Cu5ZnP (P4/mmm)

This crystal was built from Ni5ZnP (P4/mmm; itself a constructed crystal) by replacing Ni by Cu.

Method
We optimised the atoms and lattice with plane-wave r2SCAN in our DFT code, keeping the symmetry. For comparison we relaxed it with the hybrid HSE06 (our DFT code) and PBEsol (our DFT code).

Computing times, on virtual CPUs of a shared AMD EPYC server
Method | k-points | One run
r2SCAN (our DFT code) | 11×11×7 | 54 s on 1 CPU
PBEsol (our DFT code) | 11×11×7 | 36 s on 1 CPU
MS-PBEl (VASP) | 11×11×7 | not given
r2SCAN+SOC (our DFT code) | 11×11×7 | 52 s on 2 CPUs
HSE06 (our DFT code) | 9×9×6 | 31 s on 8 CPUs
One run is the wall time to compute the 7-atom cell from scratch, at fixed geometry with those k-points, plus any analysis of its bands, orbitals and charges, which differs between methods.

The formation energy's elemental references include orthorhombic P. The resistivity is only the part that phonons cause in a perfect, ordered crystal, by the Boltzmann equation with harmonic phonons and no thermal expansion. In tests, half of 74 compounds measured 1.1 to 2 times r2SCAN's value, or 1.2 to 2.1 times PBEsol's, in part from their defects. A quarter measured more, carbides often several times as much, and a few about a third less than was computed. The mean over directions is the inverse of the mean conductivity, and is near a polycrystal's value. HSE06 tends to make a metal's bands too wide and its moments too large, so a GGA is often nearer to measurement.

Structure
{"space_group": "P4/mmm (No. 123)", "abc_angstrom": [3.776, 3.776, 6.175], "angles": [90, 90, 90], "sites": [["P", "1b", 0, 0, 0.5], ["Cu", "1a", 0, 0, 0], ["Cu", "4i", 0, 0.5, 0.2808], ["Zn", "1c", 0.5, 0.5, 0]]}

Properties
Method | Formation energy (eV/atom) | Volume per atom (Å³) | Resistivity from phonons at 300 K (mean over directions), in μΩ cm | Bulk modulus (GPa)
r2SCAN | −0.053 | 12.58 | 10.0 | n/a
HSE06 | −0.067 | 13.11 | n/a | 113
PBEsol | −0.058 | 12.39 | 8.8 | 145

It has no band gap in r2SCAN. It has none in HSE06 either.

Stability
At 0 K, r2SCAN finds no imaginary vibration in a supercell of 224 atoms.